Relaxed structures: Fm-3m Cu(100) on Pm-3m LaPb3(100)

4 cells of Cu(100) on 1 of LaPb3(100), with [01-1] along [010]; the film is strained by −2.5% and −2.5% in the plane and +3.1% along its normal. The learned potential PET-MAD placed the film on the substrate, for up to three pairs of terminations. DFT then relaxed up to 6 Å on each side of the interface, with the rest of the substrate held and the rest of the film rigid, and the same atoms of each slab alone.

The interface (28 Cu, 3 La and 9 Pb atoms), relaxed in r2SCAN+rVV10:
40
Lattice="4.921 0 0 0 4.921 0 0 0 40.32" pbc="T T F"
Pb 0.003 2.462 7.294
Pb 2.453 4.913 7.286
Pb 2.459 2.455 9.553
La 4.914 4.917 10.053
Pb 2.461 0 12.385
Pb 0 2.461 12.385
La 0 0 14.845
Pb 2.461 2.461 14.845
Pb 2.456 0.006 17.287
Pb 4.918 2.469 17.288
La 4.914 0.015 19.601
Pb 2.451 2.478 19.942
Cu 3.674 1.25 22.159
Cu 1.209 1.26 22.16
Cu 1.22 3.724 22.16
Cu 3.683 3.715 22.16
Cu 2.446 0.029 23.985
Cu 4.906 0.027 23.969
Cu 2.446 2.489 24.006
Cu 4.906 2.488 23.985
Cu 1.213 1.256 25.815
Cu 3.678 1.257 25.815
Cu 1.213 3.721 25.815
Cu 3.678 3.722 25.815
Cu 2.445 0.029 27.638
Cu 4.906 0.029 27.638
Cu 2.445 2.489 27.638
Cu 4.906 2.489 27.638
Cu 1.216 1.26 29.451
Cu 3.676 1.26 29.451
Cu 1.216 3.72 29.451
Cu 3.676 3.72 29.451
Cu 2.445 0.027 31.278
Cu 4.905 0.027 31.278
Cu 2.445 2.488 31.278
Cu 4.905 2.488 31.278
Cu 1.216 1.258 33.057
Cu 3.676 1.258 33.057
Cu 1.216 3.718 33.057
Cu 3.676 3.718 33.057

The slab of Pm-3m LaPb3(100) alone (3 La and 9 Pb atoms), relaxed in r2SCAN+rVV10:
12
Lattice="4.921 0 0 0 4.921 0 0 0 25.6" pbc="T T F"
Pb 0.003 2.462 6.566
Pb 2.453 4.913 6.559
Pb 2.459 2.455 8.825
La 4.914 4.917 9.325
Pb 2.461 0 11.658
Pb 0 2.461 11.658
La 0 0 14.118
Pb 2.461 2.461 14.118
Pb 2.46 0 16.554
Pb 0.001 2.462 16.554
La 4.92 0.004 18.795
Pb 2.459 2.464 19.096

The strained slab of Fm-3m Cu(100) alone (28 Cu atoms), relaxed in r2SCAN+rVV10:
28
Lattice="4.921 0 0 0 4.921 0 0 0 24" pbc="T T F"
Cu 1.213 1.262 6.582
Cu 3.673 1.262 6.582
Cu 1.213 3.723 6.582
Cu 3.673 3.723 6.582
Cu 2.442 0.032 8.36
Cu 4.903 0.032 8.36
Cu 2.442 2.492 8.36
Cu 4.903 2.492 8.36
Cu 1.212 1.262 10.186
Cu 3.672 1.262 10.186
Cu 1.212 3.723 10.186
Cu 3.672 3.723 10.186
Cu 2.442 0.032 11.999
Cu 4.903 0.032 11.999
Cu 2.442 2.493 11.999
Cu 4.903 2.493 11.999
Cu 1.213 1.263 13.812
Cu 3.673 1.263 13.812
Cu 1.213 3.724 13.812
Cu 3.673 3.724 13.812
Cu 2.442 0.031 15.639
Cu 4.902 0.031 15.639
Cu 2.442 2.491 15.639
Cu 4.902 2.491 15.639
Cu 1.213 1.261 17.418
Cu 3.673 1.261 17.418
Cu 1.213 3.722 17.418
Cu 3.673 3.722 17.418

The interface (28 Cu, 3 La and 9 Pb atoms), relaxed in r2SCAN+rVV10:
40
Lattice="4.921 0 0 0 4.921 0 0 0 40.32" pbc="T T F"
Pb 2.449 2.46 7.445
La 4.911 0.003 7.677
Pb 2.459 0.008 9.939
Pb 4.92 2.463 9.938
La 0 0 12.376
Pb 2.461 2.461 12.376
Pb 2.461 0 14.836
Pb 0 2.461 14.836
Pb 2.463 2.465 17.229
La 0.002 0.004 17.276
Pb 2.468 0.017 19.825
Pb 0.008 2.478 19.824
Cu 1.244 1.259 22.045
Cu 3.696 1.26 22.046
Cu 1.249 3.711 22.046
Cu 3.702 3.713 22.047
Cu 0.013 0.027 23.882
Cu 2.473 0.027 23.866
Cu 0.013 2.487 23.866
Cu 2.473 2.487 23.893
Cu 1.243 1.256 25.714
Cu 3.705 1.257 25.714
Cu 1.242 3.719 25.714
Cu 3.704 3.719 25.713
Cu 0.013 0.028 27.549
Cu 2.474 0.028 27.549
Cu 0.013 2.488 27.549
Cu 2.474 2.488 27.549
Cu 1.244 1.259 29.362
Cu 3.705 1.259 29.362
Cu 1.244 3.719 29.362
Cu 3.705 3.719 29.362
Cu 0.013 0.026 31.189
Cu 2.473 0.026 31.189
Cu 0.013 2.487 31.189
Cu 2.473 2.487 31.189
Cu 1.244 1.257 32.968
Cu 3.705 1.257 32.968
Cu 1.244 3.717 32.968
Cu 3.705 3.717 32.968

The slab of Pm-3m LaPb3(100) alone (3 La and 9 Pb atoms), relaxed in r2SCAN+rVV10:
12
Lattice="4.921 0 0 0 4.921 0 0 0 25.6" pbc="T T F"
Pb 2.449 2.46 6.552
La 4.911 0.003 6.784
Pb 2.459 0.008 9.046
Pb 4.92 2.463 9.045
La 0 0 11.483
Pb 2.461 2.461 11.483
Pb 2.461 0 13.943
Pb 0 2.461 13.943
La 0 0.001 16.278
Pb 2.461 2.461 16.593
Pb 2.461 0.002 18.928
Pb 0.002 2.463 18.927
